Relaxed structures: Fd-3m Ti2C(100) on P4/nmm BiOI(001)

2 cells of Ti2C(100) on 5 of BiOI(001), with [010] along [120]; the film is strained by +3.7% and +3.7% in the plane and −5.6% along its normal. The learned potential PET-MAD placed the film on the substrate, for up to three pairs of terminations. DFT then relaxed up to 6 Å on each side of the interface, with the rest of the substrate held and the rest of the film rigid, and the same atoms of each slab alone.

The interface (20 Bi, 24 C, 20 I, 20 O and 48 Ti atoms), relaxed in r2SCAN+rVV10:
132
Lattice="3.9947 7.9895 0 -7.9895 3.9947 0 0 0 43.2" pbc="T T F"
I -5.993 3.998 7.39
I -1.998 3.998 7.39
I 1.996 3.998 7.39
I -1.998 7.993 7.39
I 1.996 7.993 7.39
Bi -0.003 1.995 9.248
Bi -3.998 5.989 9.248
Bi -0.003 5.989 9.248
Bi -3.998 9.984 9.248
Bi -0.003 9.984 9.248
O 0 0 10.466
O -1.998 1.996 10.465
O -3.995 3.994 10.466
O 0 3.994 10.466
O -5.992 5.99 10.465
O -1.998 5.99 10.465
O 1.997 5.991 10.465
O -3.995 7.989 10.466
O 0 7.989 10.466
O -1.997 9.985 10.465
Bi -5.992 3.995 11.685
Bi -1.997 3.995 11.685
Bi 1.997 3.995 11.685
Bi -1.997 7.99 11.685
Bi 1.997 7.99 11.685
I -3.995 1.997 13.528
I 0 1.997 13.528
I -3.995 5.992 13.528
I 0 5.992 13.528
I -3.995 9.987 13.528
I -5.992 3.995 16.63
I -1.997 3.995 16.63
I 1.997 3.995 16.63
I -1.997 7.99 16.63
I 1.997 7.99 16.63
Bi -3.995 1.997 18.473
Bi 0 1.997 18.473
Bi -3.995 5.992 18.473
Bi 0 5.992 18.473
Bi -3.995 9.987 18.473
O -0.017 0.011 19.693
O -1.992 2.032 19.693
O 0.011 3.991 19.686
O -6 5.963 19.694
O -1.951 5.98 19.719
O 1.99 6.003 19.744
O -4.011 7.931 19.719
O 0.013 8.059 19.721
O -2.049 10.007 19.716
O -4.001 3.994 19.772
Bi -6.017 4.011 20.899
Bi -1.967 3.985 20.898
Bi 1.973 3.971 20.889
Bi -2.006 7.99 20.873
Bi 2.002 8.011 20.88
I 0.021 6.098 22.754
I -4.055 9.909 22.753
I -3.973 6.001 22.88
I -4.041 2.024 22.98
I -0.04 2.021 24.036
Ti -2.2 3.176 25.712
C -4.142 4.014 25.727
C -1.11 5.014 25.695
Ti -3.075 5.851 25.713
C 1.865 5.995 25.684
Ti 2.947 7.817 25.729
Ti -4.149 9.174 25.709
C -3.034 11.013 25.725
Ti -0.061 6.815 25.769
Ti -1.134 10.174 25.797
Ti 0.838 4.181 25.868
Ti -6.029 4.854 25.868
Ti -4.966 7.064 27.729
Ti -2.246 7.96 27.721
Ti 1.031 9.048 27.723
Ti -0.248 1.966 27.779
C -2.109 3.018 27.768
Ti -3.974 4.06 27.831
Ti -1.239 4.968 27.808
C -3.104 6.005 27.771
Ti 2.017 6.042 27.806
C 2.892 7.995 27.773
C -4.101 9.015 27.769
Ti -3.228 10.953 27.828
C -0.119 2.012 29.82
Ti -2.071 2.873 29.845
Ti 0.94 3.869 29.774
Ti -6.148 5.156 29.774
Ti -3.153 6.154 29.846
C -5.103 7.009 29.806
Ti -0.161 7.155 29.774
C -2.108 8.006 29.804
Ti 2.83 8.138 29.846
Ti -4.058 8.865 29.845
C 0.887 9.003 29.805
Ti -1.06 9.854 29.772
Ti -4.247 3.964 31.77
C 0.888 4.008 31.842
C -6.105 5.012 31.841
Ti -0.969 5.058 31.77
Ti 1.745 5.962 31.77
C -0.113 7.009 31.841
C -1.109 10.001 31.842
Ti -2.967 11.05 31.77
Ti 0.029 2.062 31.897
Ti -5.248 6.959 31.897
Ti -1.968 8.054 31.897
Ti 0.744 8.956 31.897
Ti -2.153 3.143 33.744
Ti -3.066 5.877 33.746
Ti 2.926 7.874 33.746
Ti -4.151 9.135 33.744
C -4.092 4.014 33.836
C -1.125 5.004 33.834
C 1.901 6.012 33.836
C -3.122 10.996 33.834
Ti 0.84 4.154 33.903
Ti -6.057 4.867 33.901
Ti -0.065 6.864 33.901
Ti -1.158 10.147 33.903
Ti -0.273 1.96 35.617
Ti -4.942 7.063 35.624
Ti -2.27 7.952 35.617
Ti 1.05 9.06 35.624
C -2.104 3.002 35.932
Ti -3.952 4.061 35.853
Ti -1.266 4.955 35.851
C -3.112 6.016 35.931
Ti 2.04 6.058 35.853
C 2.88 8.014 35.931
C -4.101 8.994 35.932
Ti -3.263 10.947 35.851

The strained slab of Fd-3m Ti2C(100) alone (24 C and 48 Ti atoms), relaxed in r2SCAN+rVV10:
72
Lattice="3.9947 7.9895 0 -7.9895 3.9947 0 0 0 24" pbc="T T F"
C -4.158 4.031 6.817
C -1.112 5.046 6.818
C 1.835 6.028 6.817
C -3.11 11.038 6.818
Ti -2.187 3.195 6.914
Ti -3.083 5.882 6.914
Ti 2.909 7.879 6.914
Ti -4.185 9.187 6.914
Ti 0.804 4.21 7.074
Ti -6.074 4.867 7.074
Ti -0.081 6.864 7.074
Ti -1.194 10.202 7.074
Ti -0.282 1.994 8.894
C -2.14 3.052 8.944
C -3.13 6.024 8.944
Ti -4.988 7.083 8.894
Ti -2.279 7.986 8.894
C 2.862 8.022 8.944
C -4.137 9.044 8.944
Ti 1.004 9.08 8.894
Ti -4.011 4.079 8.971
Ti -1.259 4.997 8.971
Ti 1.981 6.077 8.971
Ti -3.256 10.989 8.971
Ti 0.91 3.891 10.93
Ti -6.18 5.185 10.929
Ti -0.187 7.183 10.929
Ti -1.088 9.883 10.93
C -0.14 2.041 10.971
Ti -2.09 2.902 11.013
Ti -3.181 6.175 11.013
C -5.13 7.035 10.971
C -2.137 8.033 10.971
Ti 2.812 8.172 11.013
Ti -4.087 8.894 11.013
C 0.862 9.033 10.971
Ti -4.273 3.992 12.928
Ti -0.995 5.085 12.928
Ti 1.719 5.99 12.928
Ti -2.993 11.077 12.928
C 0.862 4.036 13.001
C -6.131 5.04 13
C -0.139 7.037 13
C -1.135 10.028 13.001
Ti 0.003 2.09 13.055
Ti -5.274 6.987 13.056
Ti -1.994 8.082 13.055
Ti 0.718 8.984 13.056
Ti -2.179 3.17 14.903
Ti -3.092 5.904 14.905
Ti 2.9 7.902 14.905
Ti -4.177 9.162 14.903
C -4.118 4.042 14.994
C -1.151 5.032 14.992
C 1.875 6.039 14.994
C -3.148 11.024 14.992
Ti 0.814 4.182 15.061
Ti -6.083 4.894 15.06
Ti -0.091 6.892 15.06
Ti -1.184 10.174 15.061
Ti -0.299 1.988 16.776
Ti -4.968 7.091 16.782
Ti -2.296 7.98 16.776
Ti 1.024 9.088 16.782
Ti -3.978 4.089 17.012
Ti -1.292 4.983 17.01
Ti 2.014 6.086 17.012
Ti -3.289 10.975 17.01
C -2.13 3.029 17.09
C -3.138 6.044 17.09
C 2.854 8.042 17.09
C -4.127 9.021 17.09
